Relaxed point defects in CdSb2O6 (P321)

Each is one defect in a periodic cell, named by the atoms that it adds and removes. Nearby atoms may have rearranged, and its site needn't be the most stable one. Unless it was free, the lattice is the bulk crystal's, which may come from another functional.

One O vacancy (Cd9O53Sb18, charge +1, atomic moments summing to 0.7 μB), loosely relaxed in r2SCAN:
80
Lattice="8.922 0 -4.8653 -4.461 7.7267 -4.8653 4.461 7.7267 4.8653" pbc="T T T"
Sb 4.464 7.716 -9.719
O 4.379 4.263 -6.279
O 7.668 4.043 -6.21
O 7.441 9.431 -6.242
O 1.5 9.495 -6.23
O 3.057 6.903 -6.045
O 5.855 6.922 -6.014
O 4.461 9.322 -6.021
Cd 6.068 4.837 -4.887
Cd 1.128 7.708 -4.853
Sb 4.436 7.702 -4.864
Cd 6.094 10.523 -4.813
O 7.523 0.796 -3.704
O 4.43 6.108 -3.696
O -3.058 8.508 -3.704
O 3.054 8.548 -3.712
O 5.844 8.504 -3.707
O 8.923 13.836 -3.697
O 7.665 11.401 -3.557
O 5.954 13.637 -3.562
O 6.058 3.131 -3.468
O 8.893 3.416 -3.451
O 3.211 3.679 -3.483
O 1.496 5.941 -3.463
O 7.472 6.04 -3.498
O -1.434 6.055 -3.463
O -0.346 8.67 -3.485
O 8.599 8.655 -3.533
O 1.54 10.859 -3.502
O 4.379 11.193 -3.525
Sb 7.16 7.743 -2.45
Sb 3.088 10.083 -2.459
Sb 8.924 10.303 -2.48
Sb 4.451 12.89 -2.453
Sb 7.558 13.112 -2.463
Sb 7.571 2.299 -2.422
Sb 4.465 2.58 -2.425
Sb 8.854 5.148 -2.436
Sb -0.002 5.153 -2.394
Sb 3.104 5.384 -2.412
Sb -1.773 7.722 -2.412
Sb -0.013 10.291 -2.424
O 3.022 1.669 -1.372
O 8.581 6.79 -1.359
O 7.478 9.419 -1.415
O 1.496 9.511 -1.38
O 10.416 9.506 -1.403
O 3.194 11.794 -1.397
O 6.029 12.348 -1.399
O 4.127 14.515 -1.378
O 7.708 4.009 -1.313
O 4.391 4.27 -1.35
O 1.575 4.637 -1.314
O -0.327 6.798 -1.336
O -0.077 12.007 -1.349
O -0.033 1.585 -1.162
O 5.863 6.95 -1.197
O 4.443 9.382 -1.191
O 1.369 14.651 -1.204
O 11.972 6.833 -1.123
O 3.08 6.911 -1.134
Cd 1.658 2.842 -0.011
Cd 6.148 4.866 -0.035
Cd 1.187 7.719 0.003
Sb 4.492 7.786 -0.048
Cd 10.055 7.763 -0.003
Cd 6.133 10.632 -0.004
Cd 1.692 12.603 0.011
O 4.559 6.146 1.095
O 5.88 8.555 1.134
O 3.098 8.513 1.173
O 1.59 10.827 1.337
O 3.16 3.695 1.428
O 7.485 6.075 1.352
O 8.6 8.686 1.364
O 4.41 11.186 1.394
O 1.561 5.912 1.541
Sb 3.301 5.467 2.355
Sb 7.16 7.74 2.417
Sb 3.115 10.068 2.428

One Sb vacancy (Cd9O54Sb17, charge -5), loosely relaxed in r2SCAN:
80
Lattice="8.922 0 -4.8653 -4.461 7.7267 -4.8653 4.461 7.7267 4.8653" pbc="T T T"
O 7.603 4.129 -6.284
O -0.223 6.809 -6.288
O 6.007 12.246 -6.286
O 4.324 4.176 -6.128
O 7.604 9.386 -6.128
O 1.453 9.622 -6.129
O 3.058 6.852 -5.863
O 5.919 6.949 -5.865
O 4.408 9.378 -5.866
Cd 6.086 4.849 -4.868
Cd 1.155 7.761 -4.866
Cd 6.141 10.574 -4.865
Sb 4.461 7.727 -4.795
O 4.436 6.11 -3.63
O 5.875 8.514 -3.631
O 3.072 8.558 -3.632
O 6.011 3.163 -3.464
O 8.782 3.455 -3.506
O 3.18 3.659 -3.487
O 1.508 5.979 -3.457
O 7.452 6.043 -3.457
O -1.396 6.12 -3.506
O -0.265 8.669 -3.461
O 8.627 8.651 -3.487
O 1.578 10.872 -3.486
O 4.421 11.159 -3.457
O 7.638 11.349 -3.461
O 5.998 13.601 -3.507
O 7.444 0.747 -3.419
O -3.074 8.624 -3.427
O 9.004 13.803 -3.425
Sb 7.566 2.286 -2.41
Sb 4.461 2.552 -2.443
Sb 8.912 5.122 -2.438
Sb -0.019 5.173 -2.437
Sb 3.079 5.353 -2.401
Sb 7.209 7.718 -2.4
Sb -1.801 7.759 -2.41
Sb 3.095 10.111 -2.399
Sb -0.02 10.317 -2.44
Sb 8.943 10.312 -2.441
Sb 4.49 12.884 -2.437
Sb 7.617 13.134 -2.409
O 0.009 1.665 -1.435
O 3.043 1.659 -1.408
O 4.39 4.272 -1.385
O 1.545 4.56 -1.368
O 8.661 6.783 -1.368
O 11.937 6.906 -1.442
O 7.49 9.392 -1.383
O 1.504 9.517 -1.383
O 10.427 9.531 -1.406
O 3.178 11.836 -1.367
O -0.084 11.993 -1.407
O 1.439 14.618 -1.435
O 7.666 4.041 -1.35
O -0.333 6.795 -1.349
O 6.049 12.344 -1.349
O 3.06 6.92 -1.197
O 5.862 6.918 -1.198
O 4.463 9.344 -1.2
Cd 1.437 2.522 -0.021
Cd 6.125 4.862 -0.009
Cd 1.15 7.717 -0.008
Sb 4.461 7.727 -0.029
Cd 10.483 7.706 -0.022
Cd 6.109 10.599 -0.007
Cd 1.465 12.954 -0.02
O 4.409 6.059 1.004
O 5.931 8.517 1.006
O 3.042 8.609 1.003
O 3.165 3.636 1.33
O 1.421 5.847 1.266
O 7.605 6.033 1.268
O 8.651 8.651 1.327
O 1.566 10.896 1.331
O 4.354 11.297 1.267
Sb 3.083 5.389 2.375
Sb 7.176 7.704 2.375
Sb 3.125 10.089 2.376

One Sb vacancy (Cd9O54Sb17, charge -4, atomic moments summing to 0.9 μB), loosely relaxed in r2SCAN:
80
Lattice="8.922 0 -4.8653 -4.461 7.7267 -4.8653 4.461 7.7267 4.8653" pbc="T T T"
O 7.619 4.104 -6.267
O -0.283 6.803 -6.263
O 6.028 12.285 -6.262
O 4.334 4.196 -6.144
O 7.579 9.383 -6.148
O 1.461 9.598 -6.146
O 3.055 6.871 -5.879
O 5.906 6.939 -5.876
O 4.419 9.377 -5.875
Cd 6.093 4.85 -4.86
Cd 1.147 7.751 -4.865
Cd 6.14 10.582 -4.861
Sb 4.46 7.73 -4.793
O 4.435 6.11 -3.635
O 5.875 8.517 -3.634
O 3.068 8.557 -3.636
O 7.498 0.764 -3.457
O 6.025 3.154 -3.469
O 8.813 3.458 -3.487
O 3.189 3.657 -3.497
O 1.502 5.969 -3.457
O 7.466 6.047 -3.452
O -1.413 6.094 -3.494
O -3.087 8.582 -3.454
O -0.294 8.656 -3.477
O 8.62 8.666 -3.497
O 1.57 10.859 -3.499
O 4.414 11.17 -3.457
O 7.648 11.379 -3.473
O 5.986 13.637 -3.49
O 8.991 13.83 -3.458
Sb -0.025 10.3 -2.45
Sb 7.576 2.295 -2.407
Sb 4.467 2.552 -2.449
Sb 8.924 5.133 -2.426
Sb -0.017 5.161 -2.429
Sb 3.081 5.347 -2.405
Sb -1.804 7.739 -2.405
Sb 7.213 7.726 -2.403
Sb 3.088 10.11 -2.406
Sb 8.94 10.321 -2.444
Sb 4.477 12.891 -2.433
Sb 7.61 13.148 -2.407
O -0.016 1.623 -1.4
O 3.031 1.663 -1.418
O 4.394 4.265 -1.387
O 1.55 4.55 -1.365
O 8.678 6.801 -1.366
O 12.012 6.893 -1.405
O 7.489 9.405 -1.387
O 1.495 9.51 -1.389
O 10.426 9.522 -1.417
O 3.161 11.84 -1.369
O -0.072 11.985 -1.42
O 6.041 12.355 -1.351
O 1.405 14.648 -1.401
O 7.676 4.046 -1.345
O -0.334 6.786 -1.347
O 3.059 6.91 -1.195
O 5.87 6.925 -1.192
O 4.452 9.35 -1.196
Cd 1.446 2.54 -0.022
Cd 6.123 4.857 -0.015
Cd 1.146 7.72 -0.01
Sb 4.457 7.727 -0.038
Cd 10.475 7.72 -0.02
Cd 6.11 10.605 -0.015
Cd 1.477 12.903 -0.014
O 4.423 6.064 1.016
O 5.912 8.525 1.021
O 3.044 8.595 1.019
O 3.156 3.623 1.327
O 1.445 5.873 1.291
O 7.576 6.042 1.285
O 8.658 8.647 1.326
O 1.568 10.9 1.332
O 4.363 11.275 1.283
Sb 3.1 5.374 2.365
Sb 7.168 7.721 2.362
Sb 3.123 10.083 2.376

One interstitial O atom (Cd9O55Sb18, charge -2), loosely relaxed in r2SCAN:
82
Lattice="8.922 0 -4.8653 -4.461 7.7267 -4.8653 4.461 7.7267 4.8653" pbc="T T T"
O 4.432 4.281 -6.309
O 4.628 9.193 -6.299
O 1.479 9.506 -6.264
O -0.304 6.886 -6.186
O 7.515 9.417 -6.221
O 6.071 12.354 -6.195
O 3.098 6.91 -6.033
O 5.898 6.97 -5.975
Cd 6.209 4.84 -4.916
Cd 6.003 10.546 -4.886
Cd 1.24 7.75 -4.767
Sb 4.398 7.7 -4.74
O 3.381 9.398 -4.311
O 4.712 5.934 -3.809
O -2.993 8.547 -3.78
O 7.545 0.849 -3.748
O 1.344 5.676 -3.748
O 8.932 13.867 -3.716
O 3.222 3.718 -3.552
O 5.868 8.512 -3.646
O 6.106 3.119 -3.49
O 8.873 3.484 -3.478
O -1.522 6.051 -3.461
O 7.554 6.059 -3.469
O 8.627 8.65 -3.51
O -0.327 8.693 -3.502
O 1.543 10.981 -3.459
O 7.642 11.415 -3.547
O 4.491 11.369 -3.439
O 5.991 13.789 -3.44
O 2.979 7.448 -3.216
Sb 3.117 5.55 -2.58
Sb 4.476 2.663 -2.464
Sb -0.02 5.132 -2.501
Sb 3.154 10.141 -2.521
Sb 8.9 10.317 -2.49
Sb 7.594 13.139 -2.451
Sb 7.612 2.314 -2.392
Sb 8.953 5.15 -2.387
Sb -1.788 7.749 -2.414
Sb 7.186 7.72 -2.426
Sb 0.006 10.322 -2.437
Sb 4.493 12.984 -2.368
O 1.588 4.68 -1.459
O 3.009 1.76 -1.406
O -1.225 4.037 -1.383
O 4.393 4.353 -1.438
O -0.285 6.795 -1.437
O 7.486 9.417 -1.401
O 1.549 9.51 -1.448
O 10.399 9.533 -1.392
O 3.236 11.822 -1.355
O 6.085 12.357 -1.385
O 7.719 4.038 -1.311
O 8.606 6.792 -1.32
O -0.071 12.004 -1.349
O -0.012 1.63 -1.178
O 5.872 6.957 -1.151
O 4.412 9.33 -1.187
O 1.424 14.702 -1.169
O 12.01 6.928 -1.145
O 3.086 6.684 -0.842
Cd 1.175 7.709 -0.051
Sb 0.023 0.032 -0.002
Cd 1.646 2.97 -0.046
Cd 6.106 4.91 -0.028
Sb 4.457 7.731 0.026
Cd 10.084 7.782 0.016
Cd 6.1 10.638 -0.001
Cd 1.656 12.601 -0.026
O 5.865 8.568 1.149
O 3.058 8.526 1.19
O 4.554 6.171 1.299
O 8.593 8.736 1.35
O 1.567 10.83 1.329
O 4.338 11.121 1.349
O 3.204 3.702 1.371
O 1.514 5.971 1.424
O 7.506 6.129 1.409
Sb 3.138 5.412 2.444
Sb 7.175 7.801 2.438
Sb 3.089 10.05 2.424

One interstitial O atom (Cd9O55Sb18, charge -1, atomic moments summing to 0.9 μB), loosely relaxed in r2SCAN:
82
Lattice="8.922 0 -4.8653 -4.461 7.7267 -4.8653 4.461 7.7267 4.8653" pbc="T T T"
O 4.432 4.282 -6.294
O 1.489 9.506 -6.267
O -0.304 6.875 -6.207
O 4.586 9.239 -6.206
O 7.511 9.407 -6.228
O 6.059 12.359 -6.2
O 3.099 6.912 -6.028
O 5.903 6.95 -6
Cd 6.198 4.835 -4.908
Cd 6.06 10.571 -4.877
Cd 1.212 7.744 -4.812
Sb 4.445 7.693 -4.795
O 3.258 9.33 -4.238
O 4.658 5.942 -3.786
O -3.008 8.543 -3.75
O 7.553 0.842 -3.736
O 1.416 5.757 -3.672
O 5.861 8.519 -3.675
O 8.934 13.87 -3.711
O 6.091 3.114 -3.503
O 8.874 3.476 -3.479
O 3.219 3.697 -3.548
O -1.477 6.054 -3.478
O 7.532 6.058 -3.475
O -0.307 8.696 -3.502
O 8.613 8.66 -3.515
O 7.658 11.418 -3.537
O 5.997 13.768 -3.458
O 1.549 11.008 -3.42
O 4.467 11.324 -3.441
O 3.06 7.594 -3.256
Sb 4.474 2.635 -2.466
Sb -0.002 5.132 -2.479
Sb 3.127 5.49 -2.55
Sb 8.912 10.317 -2.48
Sb 7.603 2.323 -2.414
Sb 8.942 5.153 -2.395
Sb -1.763 7.741 -2.429
Sb 7.18 7.725 -2.433
Sb 3.13 10.182 -2.444
Sb -0.001 10.33 -2.432
Sb 4.497 12.978 -2.392
Sb 7.598 13.135 -2.449
O 3.014 1.737 -1.406
O -1.224 4.038 -1.383
O 4.398 4.324 -1.429
O 1.596 4.654 -1.439
O -0.281 6.792 -1.423
O 7.482 9.418 -1.407
O 1.537 9.515 -1.422
O 10.412 9.525 -1.398
O 6.078 12.367 -1.38
O 7.708 4.035 -1.321
O 8.6 6.794 -1.333
O 3.252 11.85 -1.325
O -0.084 12.008 -1.342
O -0.008 1.626 -1.182
O 12.011 6.93 -1.152
O 5.861 6.956 -1.17
O 4.418 9.337 -1.191
O 1.425 14.696 -1.171
O 3.078 6.723 -0.937
Sb 0.025 0.028 -0.007
Cd 1.655 2.941 -0.035
Cd 6.105 4.905 -0.032
Cd 1.164 7.714 -0.03
Sb 4.46 7.731 0.01
Cd 10.087 7.773 0.004
Cd 6.11 10.627 -0.012
Cd 1.645 12.609 -0.01
O 5.864 8.557 1.14
O 3.063 8.535 1.165
O 4.517 6.161 1.253
O 8.594 8.718 1.342
O 1.576 10.833 1.332
O 4.365 11.141 1.349
O 3.201 3.7 1.373
O 1.509 5.967 1.413
O 7.502 6.111 1.395
Sb 3.128 5.411 2.444
Sb 7.172 7.786 2.427
Sb 3.102 10.055 2.416

One interstitial Sb atom (Cd9O54Sb19, charge +5), loosely relaxed in r2SCAN:
82
Lattice="8.922 0 -4.8653 -4.461 7.7267 -4.8653 4.461 7.7267 4.8653" pbc="T T T"
O 7.535 9.382 -6.373
O 7.652 4.036 -6.179
O 4.391 4.301 -6.246
O 1.555 9.58 -6.185
O 3.173 6.904 -6.029
O 4.441 9.333 -5.959
O 6.002 6.929 -5.95
Cd 1.195 7.623 -5.467
Sb 4.522 7.704 -4.879
Cd 6.151 10.587 -4.9
Cd 6.082 4.795 -4.804
O -2.985 8.517 -3.778
O 7.563 0.799 -3.665
O 4.448 6.116 -3.697
O 8.945 13.875 -3.685
O 3.259 3.593 -3.558
O 2.955 8.538 -3.575
O 5.73 8.567 -3.631
O 8.354 8.809 -3.583
O 6.038 3.031 -3.52
O 8.869 3.451 -3.486
O 1.541 6.065 -3.504
O 7.466 6.085 -3.512
O 0.014 8.552 -3.471
O 4.446 11.25 -3.504
O 7.627 11.438 -3.507
O -1.389 6.056 -3.39
O 1.629 10.881 -3.415
O 5.961 13.799 -3.416
Sb 3.24 5.206 -2.469
Sb -1.831 7.726 -2.464
Sb -0.025 10.428 -2.495
Sb 7.579 13.121 -2.464
Sb 7.601 2.346 -2.444
Sb 4.491 2.479 -2.442
Sb -0.032 5.016 -2.403
Sb 8.885 5.145 -2.417
Sb 1.521 7.717 -2.438
Sb 7.092 7.736 -2.414
Sb 3.23 10.226 -2.406
Sb 8.858 10.339 -2.42
Sb 4.459 12.947 -2.435
O 1.621 4.565 -1.481
O 7.662 4.043 -1.363
O 4.447 4.192 -1.365
O 10.485 4.629 -1.36
O 8.586 6.828 -1.422
O 0.006 6.885 -1.424
O 1.528 9.372 -1.381
O 10.361 9.454 -1.431
O -0.082 12.014 -1.37
O 3.03 1.652 -1.348
O 2.956 6.899 -1.308
O 7.456 9.39 -1.343
O 3.238 11.819 -1.308
O 6.026 12.443 -1.326
O 3.928 14.424 -1.251
O -0.042 1.614 -1.176
O 5.763 6.906 -1.186
O 11.945 6.933 -1.185
O 4.426 9.325 -1.161
O 1.302 14.628 -1.203
Cd 6.101 10.617 -0.054
Cd 1.608 2.871 -0.029
Cd 6.148 4.879 -0.008
Cd 10.045 7.733 -0.022
Sb 13.345 7.726 -0.021
Sb 4.482 7.752 0.036
Cd 1.638 12.618 0.037
Cd 1.089 7.789 0.595
O 4.348 6.095 1.063
O 3.07 8.542 1.15
O 5.855 8.555 1.161
O 3.199 3.691 1.302
O 1.479 5.838 1.322
O 1.543 10.81 1.348
O 7.458 6.066 1.379
O 4.36 11.148 1.357
O 8.63 8.55 1.454
Sb 3.071 5.411 2.441
Sb 7.084 7.721 2.452
Sb 3.055 10.042 2.452

One interstitial Sb atom (Cd9O54Sb19, charge +3), loosely relaxed in r2SCAN:
82
Lattice="8.922 0 -4.8653 -4.461 7.7267 -4.8653 4.461 7.7267 4.8653" pbc="T T T"
O 7.428 9.484 -6.439
O 7.664 4.05 -6.184
O 1.451 9.47 -6.25
O 5.99 12.244 -6.225
O 4.309 4.339 -6.073
O 3.055 6.938 -6.046
O 5.833 6.938 -6.03
O 4.433 9.376 -5.95
Cd 1.149 7.64 -4.919
Sb 5.839 10.596 -4.885
Sb 8.842 15.409 -4.856
Cd 6.14 4.881 -4.821
Sb 4.439 7.66 -4.839
O 7.481 0.761 -3.657
O 4.446 6.107 -3.655
O -3.159 8.49 -3.689
O 3.056 8.511 -3.719
O -0.431 8.594 -3.687
O 5.885 8.55 -3.736
O 1.617 10.812 -3.681
O 8.833 13.745 -3.739
O 5.977 3.12 -3.488
O 8.796 3.438 -3.472
O 3.143 3.67 -3.473
O 1.47 5.939 -3.467
O -1.473 6.034 -3.465
O 7.47 6.097 -3.482
O 4.372 11.169 -3.516
O 5.919 13.591 -3.502
O 8.652 8.699 -3.319
O 7.596 11.29 -3.319
Sb -0.051 10.291 -2.859
Sb -1.823 7.707 -2.482
Sb 3.049 10.015 -2.464
Sb 7.486 2.327 -2.45
Sb 4.398 2.568 -2.422
Sb 8.847 5.134 -2.414
Sb -0.032 5.16 -2.401
Sb 3.076 5.376 -2.408
Sb 7.129 7.722 -2.366
Sb 4.396 12.899 -2.405
Sb 7.519 13.114 -2.392
Sb 8.884 10.307 -2.052
O 1.351 9.436 -1.573
O -0.034 11.917 -1.552
O 2.942 1.678 -1.376
O 4.37 4.269 -1.366
O -0.383 6.835 -1.381
O 3.123 11.731 -1.432
O 7.661 4.011 -1.32
O 1.528 4.663 -1.314
O 8.539 6.742 -1.311
O 5.963 12.361 -1.335
O 4.033 14.49 -1.33
O -0.087 1.558 -1.163
O 3.036 6.926 -1.16
O 5.788 6.96 -1.162
O 7.406 9.345 -1.212
O 4.389 9.353 -1.189
O 10.452 9.511 -1.216
O 1.32 14.647 -1.171
O 11.917 6.848 -1.148
Cd 1.499 2.842 -0.065
Cd 6.092 4.946 -0.057
Cd 1.15 7.514 -0.006
Sb 4.397 7.765 0.01
Cd -0.016 10.267 -0.017
Cd 1.743 12.705 -0.034
Cd 10.015 7.667 0.067
Cd 6.011 10.634 0.066
O 2.954 8.614 1.117
O 3.11 3.742 1.204
O 4.394 6.151 1.163
O 5.773 8.545 1.187
O 1.442 5.916 1.447
O 7.432 6.056 1.386
O 8.543 8.655 1.384
O 4.295 11.206 1.376
O 1.447 10.922 1.54
Sb 3.087 5.389 2.403
Sb 7.088 7.74 2.434
Sb 3.07 10.074 2.467

One interstitial Sb atom (Cd9O54Sb19, charge +4, atomic moments summing to 0.9 μB), loosely relaxed in r2SCAN:
82
Lattice="8.922 0 -4.8653 -4.461 7.7267 -4.8653 4.461 7.7267 4.8653" pbc="T T T"
O 7.379 9.529 -6.278
O 7.662 4.063 -6.167
O 4.236 4.314 -6.18
O 1.436 9.453 -6.246
O 3.033 6.935 -6.068
O 6.01 12.129 -6.103
O 5.817 6.902 -6.023
O 4.493 9.391 -5.936
Cd 1.101 7.642 -4.908
Sb 4.419 7.649 -4.871
Sb 5.959 10.504 -4.866
Cd 6.111 4.859 -4.82
Sb 8.846 15.422 -4.841
O 5.91 8.603 -3.798
O 8.839 13.733 -3.752
O 4.454 6.114 -3.665
O -3.168 8.504 -3.658
O 3.052 8.492 -3.748
O 1.648 10.822 -3.719
O 7.479 0.761 -3.643
O -0.476 8.636 -3.615
O 4.478 11.136 -3.573
O 5.968 3.115 -3.477
O 3.138 3.685 -3.477
O 1.458 5.947 -3.469
O 7.481 6.062 -3.451
O 7.504 11.222 -3.536
O 5.9 13.64 -3.542
O 8.806 3.43 -3.426
O -1.473 6.073 -3.446
O 8.67 8.659 -3.328
Sb -0.004 10.329 -2.854
Sb 3.095 10.007 -2.522
Sb 4.394 12.913 -2.462
Sb 7.485 13.138 -2.454
Sb 7.476 2.322 -2.432
Sb 4.383 2.574 -2.415
Sb -0.045 5.181 -2.389
Sb 3.069 5.389 -2.412
Sb -1.847 7.729 -2.434
Sb 7.138 7.693 -2.365
Sb 8.841 5.092 -2.328
Sb 8.864 10.278 -2.103
O 1.392 9.388 -1.657
O 3.137 11.725 -1.508
O 0.028 11.915 -1.53
O 2.936 1.68 -1.36
O 4.343 4.272 -1.355
O -0.395 6.859 -1.355
O 5.961 12.342 -1.408
O 7.62 3.988 -1.284
O 1.517 4.704 -1.29
O 8.534 6.727 -1.271
O 7.379 9.352 -1.256
O 4.016 14.475 -1.341
O 3.032 6.944 -1.165
O 5.764 6.974 -1.183
O 4.399 9.365 -1.206
O 10.432 9.534 -1.225
O 1.307 14.66 -1.174
O -0.092 1.57 -1.148
O 11.911 6.849 -1.121
Cd 1.5 2.864 -0.052
Cd 6.054 4.976 -0.064
Cd 1.814 12.746 -0.059
Cd 1.165 7.381 0.038
Sb 4.384 7.791 0.009
Cd 0.23 10.181 -0.036
Cd 10.008 7.727 0.066
Cd 6.002 10.662 0.057
O 2.928 8.646 1.105
O 4.37 6.17 1.167
O 5.76 8.566 1.183
O 3.107 3.745 1.259
O 7.412 6.069 1.365
O 8.516 8.674 1.378
O 4.28 11.23 1.378
O 1.449 5.866 1.572
O 1.445 10.976 1.564
Sb 7.075 7.753 2.43
Sb 3.129 5.386 2.46
Sb 3.071 10.091 2.482

O in place of one Cd atom (Cd8O55Sb18, charge +2), loosely relaxed in r2SCAN:
81
Lattice="8.922 0 -4.8653 -4.461 7.7267 -4.8653 4.461 7.7267 4.8653" pbc="T T T"
O 4.429 4.251 -6.259
O 1.512 9.533 -6.187
O 6.073 12.299 -6.246
O 3.081 6.917 -6.085
O 5.816 6.876 -5.951
O 4.489 9.307 -6.023
O -0.186 6.987 -5.817
O 0.572 7.68 -4.929
Cd 6.183 10.512 -4.916
Cd 6.108 4.823 -4.829
Sb 4.347 7.712 -4.834
O -0.144 8.359 -4.108
O 7.546 0.823 -3.701
O 4.431 6.108 -3.686
O -3.011 8.494 -3.725
O 3.039 8.548 -3.662
O 5.851 8.498 -3.739
O 8.958 13.848 -3.718
O 8.563 8.677 -3.559
O 6.057 3.09 -3.479
O 3.22 3.641 -3.458
O 1.501 5.884 -3.514
O -1.45 6 -3.541
O 7.491 6.037 -3.476
O 1.649 10.921 -3.527
O 4.444 11.162 -3.525
O 7.664 11.413 -3.519
O 8.849 3.441 -3.443
O 5.979 13.712 -3.446
O 3.132 13.877 -3.192
Sb 0.027 5.111 -2.455
Sb 7.155 7.721 -2.455
Sb 3.162 10.041 -2.459
Sb 8.92 10.292 -2.464
Sb 0.103 10.445 -2.461
Sb 7.577 2.315 -2.384
Sb 4.502 2.619 -2.37
Sb 8.918 5.143 -2.393
Sb 3.098 5.393 -2.432
Sb -1.918 7.552 -2.414
Sb 4.574 12.778 -2.441
Sb 7.633 13.132 -2.422
O -1.314 9.304 -1.737
O -0.323 6.817 -1.475
O -1.251 4.057 -1.38
O 4.414 4.329 -1.357
O 7.498 9.382 -1.392
O 1.498 9.511 -1.443
O 10.417 9.489 -1.398
O 3.267 11.783 -1.365
O -0.073 12.041 -1.369
O 3.012 1.735 -1.293
O 7.69 4.046 -1.312
O 1.573 4.636 -1.331
O 8.589 6.783 -1.339
O 6.095 12.327 -1.344
O 0.007 1.598 -1.183
O 3.042 6.92 -1.159
O 11.987 6.912 -1.156
O 4.463 9.347 -1.16
O 5.872 6.952 -1.136
O 1.436 14.677 -1.145
Cd 1.585 2.919 0.041
Cd 6.165 4.956 -0.014
Cd 1.127 7.715 -0.023
Sb 4.427 7.732 -0.02
Sb 13.367 7.732 -0.003
Cd 10.051 7.769 0.027
Cd 6.156 10.588 0.008
Cd 1.648 12.546 -0.017
O 5.834 8.554 1.132
O 4.476 6.142 1.183
O 3.051 8.526 1.154
O 3.272 3.687 1.31
O 1.577 10.811 1.333
O 1.484 5.938 1.376
O 4.408 11.139 1.372
O 8.607 8.653 1.491
Sb 3.093 5.43 2.415
Sb 3.101 10.054 2.422
Sb 7.05 7.879 2.458

O in place of one Cd atom (Cd8O55Sb18, charge -2), loosely relaxed in r2SCAN:
81
Lattice="8.922 0 -4.8653 -4.461 7.7267 -4.8653 4.461 7.7267 4.8653" pbc="T T T"
O 4.416 4.251 -6.277
O 7.48 9.417 -6.277
O 1.542 9.515 -6.224
O 6.054 12.336 -6.236
O 3.11 6.892 -6.093
O 5.858 6.909 -5.994
O 4.459 9.314 -6.028
Cd 6.116 4.834 -4.884
Sb 4.379 7.698 -4.858
Cd 6.095 10.568 -4.863
O 0.632 8.028 -4.123
O 5.899 8.478 -3.76
O 7.526 0.826 -3.736
O 4.466 6.083 -3.702
O -3.096 8.519 -3.701
O -0.46 8.758 -3.659
O 8.902 13.831 -3.742
O 1.587 5.788 -3.557
O 3.185 8.532 -3.598
O 6.053 3.12 -3.509
O 8.874 3.432 -3.474
O 3.27 3.615 -3.482
O -1.484 6.018 -3.457
O 7.505 6.031 -3.508
O 8.625 8.654 -3.536
O 1.602 10.877 -3.485
O 4.416 11.2 -3.484
O 7.687 11.395 -3.543
O 5.971 13.661 -3.507
Sb 0.057 5.18 -2.494
Sb 7.173 7.717 -2.473
Sb 8.933 10.296 -2.48
Sb 7.563 2.32 -2.416
Sb 4.507 2.528 -2.391
Sb 8.931 5.137 -2.429
Sb 3.122 5.347 -2.439
Sb -1.814 7.694 -2.409
Sb 3.137 10.062 -2.446
Sb 0.026 10.339 -2.435
Sb 4.471 12.899 -2.405
Sb 7.573 13.113 -2.442
O 2.989 1.676 -1.408
O -1.221 4.085 -1.402
O 7.699 4.055 -1.354
O 4.41 4.259 -1.357
O -0.267 6.829 -1.434
O 8.614 6.792 -1.392
O 7.498 9.391 -1.417
O 1.511 9.493 -1.398
O 10.432 9.514 -1.407
O 3.218 11.76 -1.362
O -0.052 12.028 -1.384
O 6.063 12.275 -1.411
O 4.097 14.479 -1.356
O 1.575 4.619 -1.327
O -0.025 1.619 -1.179
O 5.882 6.935 -1.185
O 11.975 6.92 -1.181
O 1.373 14.666 -1.182
O 3.106 6.877 -1.145
O 4.473 9.354 -1.138
Cd 1.652 2.854 -0.013
Cd 6.129 4.861 -0.017
Cd 1.192 7.714 -0.032
Sb 4.487 7.733 -0.01
Cd 10.072 7.728 0.002
Cd 6.171 10.594 0.02
Cd 1.686 12.62 -0.025
O 4.458 6.126 1.167
O 3.092 8.548 1.157
O 5.898 8.498 1.154
O 7.491 6.037 1.33
O 1.588 10.84 1.325
O 3.208 3.694 1.36
O 1.499 5.954 1.374
O 8.62 8.654 1.362
O 4.418 11.17 1.354
Sb 3.11 5.404 2.419
Sb 7.201 7.697 2.442
Sb 3.122 10.092 2.411
Sb 4.447 7.729 4.848
